Relaxed structures from a DFT study of these cases:
- rutile TiO2 with 1 Zn for Ti and 2 interstitial H in 8 formula units; lowest arrangement found, stress-free
- anatase TiO2 with 1 Zn for Ti and 2 interstitial H in 8 formula units; lowest arrangement found, stress-free

They can include metastable forms, forms that only their symmetry keeps from distorting, and reference structures, such as a clean host or a free molecule. Many lattices were held, and may come from another functional. Learned potentials proposed many of the starting structures, and made any amorphous part.

A crystal, started in the rutile structure (Ti7ZnH2O16), loosely relaxed in PBEsol with the lattice free:
{"group": "P-1", "cell": {"a": 6.485, "b": 6.608, "c": 7.434, "alpha": 115.08, "beta": 114.31, "gamma": 92.61}, "sites": [["H", "2i", 0.3249, 0.3628, 0.7523], ["O", "2i", 0.0494, 0.7288, 0.0044], ["O", "2i", 0.1127, 0.9332, 0.7682], ["O", "2i", 0.1783, 0.3441, 0.7652], ["O", "2i", 0.1956, 0.5195, 0.5006], ["O", "2i", 0.3105, 0.9815, 0.503], ["O", "2i", 0.3591, 0.1823, 0.2543], ["O", "2i", 0.4062, 0.5737, 0.2544], ["O", "2i", 0.4452, 0.771, 0.0015], ["Ti", "1h", 0.5, 0.5, 0.5], ["Ti", "2i", 0.1036, 0.6475, 0.7523], ["Ti", "2i", 0.2738, 0.2371, 0.0072], ["Ti", "2i", 0.3607, 0.8723, 0.2582], ["Zn", "1b", 0, 0, 0.5]]}

A crystal, started in the rutile structure (2 H, 16 O, 7 Ti and 1 Zn atoms), loosely relaxed in PBEsol with the lattice free:
26
Lattice="4.7125 4.51 -0.005 4.7279 -4.5261 0.0054 -4.7205 0.0147 -5.9471" pbc="T T T"
O 3.157 -1.267 -5.929
O -1.522 -1.231 -5.89
O -3.24 1.321 -5.937
O 1.491 1.315 -5.908
Ti 2.105 -2.213 -4.46
O 0.792 -0.948 -4.53
O -0.826 1.206 -4.534
H -0.201 1.99 -4.507
Ti 2.481 2.338 -4.488
O 3.878 0.962 -4.419
O 0.778 3.44 -4.385
O 1.487 -3.201 -2.954
O 3.095 -1.203 -2.952
Ti 4.719 -0.102 -3.03
Zn -0.183 0.083 -2.954
H 2.134 0.297 -2.963
O 3.111 3.199 -2.951
O 1.601 1.146 -2.949
Ti 2.237 -2.194 -1.48
O 5.548 -0.974 -1.504
O 3.862 0.959 -1.478
Ti 2.502 2.268 -1.427
O 3.784 -3.467 -1.34
O 0.843 -0.985 -1.331
Ti 4.641 -4.435 -0.095
Ti 4.823 -0.01 -0.076

A crystal, started in the rutile structure (2 H, 16 O, 7 Ti and 1 Zn atoms), loosely relaxed in PBEsol with the lattice free:
26
Lattice="4.7231 4.5144 -0.0016 4.7427 -4.5338 -0.0074 -4.7272 0.0059 -5.9345" pbc="T T T"
O -1.541 -1.331 -5.921
Ti -0.128 -0.067 -5.907
O 1.509 1.268 -5.9
Ti 0.078 4.494 -5.85
Zn 2.385 -2.269 -4.471
O 0.792 -0.964 -4.462
O -0.836 0.921 -4.469
O 3.927 0.934 -4.444
Ti 2.44 2.11 -4.384
O 0.855 3.545 -4.435
Ti -0.047 -0.078 -3.097
O 1.578 1.193 -3
O 3.198 3.203 -2.976
O 1.543 -3.285 -2.854
O 3.138 -1.123 -2.898
H 2.548 -0.317 -2.944
Ti 4.941 -0.035 -2.922
O 3.969 -3.361 -1.541
H 4.589 -2.568 -1.524
O 5.525 -1.098 -1.493
O 0.822 -0.964 -1.505
O 3.922 0.943 -1.475
Ti 2.15 -2.269 -1.39
Ti 2.48 2.229 -1.374
O 8.017 -1.215 -0.161
O 1.488 1.243 -0.123

A crystal, started in the rutile structure (2 H, 16 O, 7 Ti and 1 Zn atoms), loosely relaxed in PBEsol with the lattice free:
26
Lattice="4.7437 4.5215 -0.0054 4.7399 -4.5177 -0.0057 -4.7348 -0.0022 -5.9216" pbc="T T T"
O 3.233 -1.305 -5.91
Ti -0.011 -0.09 -5.921
O -3.201 1.293 -5.916
H -0.164 -2.584 -4.473
O -0.807 0.933 -4.451
O 3.999 1.123 -4.46
Zn 2.254 2.243 -4.481
O 0.77 3.593 -4.456
Ti 2.473 -2.353 -4.389
O 0.797 -1.058 -4.445
O 1.596 -3.304 -3.002
O 3.216 -1.287 -3.02
Ti 0.185 0.024 -2.958
Ti 4.717 -0.122 -2.934
O 1.514 1.257 -2.876
O 3.154 3.38 -2.894
H 2.546 4.17 -2.912
O 3.914 -3.586 -1.494
O 0.853 -0.998 -1.483
O 5.588 -0.973 -1.537
O 3.882 0.979 -1.533
Ti 2.416 -2.394 -1.384
Ti 2.402 2.128 -1.41
O 3.271 -1.266 -0.154
O 6.21 1.214 -0.138
Ti 4.747 4.376 -0.056

A crystal, started in the rutile structure (2 H, 16 O, 7 Ti and 1 Zn atoms), loosely relaxed in PBEsol with the lattice free:
26
Lattice="4.5396 4.7537 -0.0093 4.5053 -4.7189 0.0042 -4.5191 -0.0087 -5.9338" pbc="T T T"
O 1.248 -3.209 -5.922
O -1.336 -1.562 -5.929
Zn -0.023 -0.013 -5.923
Ti 2.183 2.374 -4.582
O 3.549 0.839 -4.464
O 0.954 3.872 -4.479
Ti 2.092 -2.358 -4.428
O 0.989 -0.85 -4.324
O -1.056 0.912 -4.328
Ti 4.421 -0.044 -3.064
Ti -0.017 0.183 -3.071
O 1.288 1.569 -2.965
H 4.233 2.549 -2.981
O 3.408 3.125 -2.972
O 1.178 -3.147 -2.944
O 3.23 -1.506 -2.92
O 5.714 -0.774 -1.626
H 6.478 -0.13 -1.564
O 3.539 0.845 -1.578
O 3.441 -3.943 -1.48
Ti 2.218 -2.238 -1.454
O 0.949 -0.82 -1.443
Ti 2.271 2.146 -1.428
Ti 4.403 4.631 -0.075
O 5.84 1.566 -0.015
O 3.191 3.195 -0.006

A crystal, started in the rutile structure (Ti7ZnH2O16), relaxed in PBEsol with the lattice free:
{"group": "Cm", "cell": {"a": 9.097, "b": 11.83, "c": 6.49, "beta": 133.16}, "sites": [["H", "4b", 0.2683, 0.1306, 0.9631], ["O", "2a", 0.013, 0, 0.3132], ["O", "2a", 0.0162, 0.5, 0.3282], ["O", "2a", 0.4811, 0.5, 0.6706], ["O", "2a", 0.4838, 0, 0.6766], ["O", "4b", 0.016, 0.2513, 0.3179], ["O", "4b", 0.1945, 0.1241, 0.1638], ["O", "4b", 0.1988, 0.3664, 0.1821], ["O", "4b", 0.2865, 0.1337, 0.8281], ["O", "4b", 0.3071, 0.3769, 0.8212], ["O", "4b", 0.4779, 0.2464, 0.6767], ["Ti", "2a", 0.0026, 0, 0.9759], ["Ti", "4b", 0.0117, 0.2472, 0.9967], ["Ti", "4b", 0.0217, 0.3796, 0.5261], ["Ti", "4b", 0.4761, 0.3729, 0.4522], ["Zn", "2a", 0.4978, 0, 0.9976]]}

A crystal, started in the rutile structure (Ti7ZnH2O16), relaxed in r2SCAN+rVV10 with the lattice free:
{"group": "Cm", "cell": {"a": 9.096, "b": 11.865, "c": 6.486, "beta": 133.26}, "sites": [["H", "4b", 0.2703, 0.1297, 0.9598], ["O", "2a", 0.0119, 0, 0.3123], ["O", "2a", 0.0155, 0.5, 0.3277], ["O", "2a", 0.4814, 0.5, 0.6716], ["O", "2a", 0.4836, 0, 0.6766], ["O", "4b", 0.0151, 0.2511, 0.317], ["O", "4b", 0.1944, 0.124, 0.1667], ["O", "4b", 0.1986, 0.3664, 0.1819], ["O", "4b", 0.2874, 0.1332, 0.8262], ["O", "4b", 0.3067, 0.3768, 0.8207], ["O", "4b", 0.4786, 0.2468, 0.6775], ["Ti", "2a", 0.0013, 0, 0.977], ["Ti", "4b", 0.0123, 0.2467, 0.9987], ["Ti", "4b", 0.0197, 0.3797, 0.5247], ["Ti", "4b", 0.4758, 0.3729, 0.4531], ["Zn", "2a", 0.0004, 0.5, 0.0001]]}

A crystal, started in the rutile structure (Ti7ZnH2O16), relaxed in LDA with the lattice free:
{"group": "Cm", "cell": {"a": 8.953, "b": 11.735, "c": 6.414, "beta": 132.97}, "sites": [["H", "4b", 0.2649, 0.1299, 0.9667], ["O", "2a", 0.019, 0, 0.316], ["O", "2a", 0.0199, 0.5, 0.3297], ["O", "2a", 0.4792, 0.5, 0.6676], ["O", "2a", 0.4794, 0, 0.6732], ["O", "4b", 0.0205, 0.2513, 0.3201], ["O", "4b", 0.1979, 0.1243, 0.1613], ["O", "4b", 0.1994, 0.3671, 0.1778], ["O", "4b", 0.2864, 0.1336, 0.8315], ["O", "4b", 0.3074, 0.3769, 0.8239], ["O", "4b", 0.4751, 0.247, 0.6731], ["Ti", "2a", 0.0003, 0, 0.9768], ["Ti", "4b", 0.0106, 0.2479, 0.9973], ["Ti", "4b", 0.0177, 0.3794, 0.5217], ["Ti", "4b", 0.4781, 0.3733, 0.4552], ["Zn", "2a", 0.4977, 0, 0.9974]]}
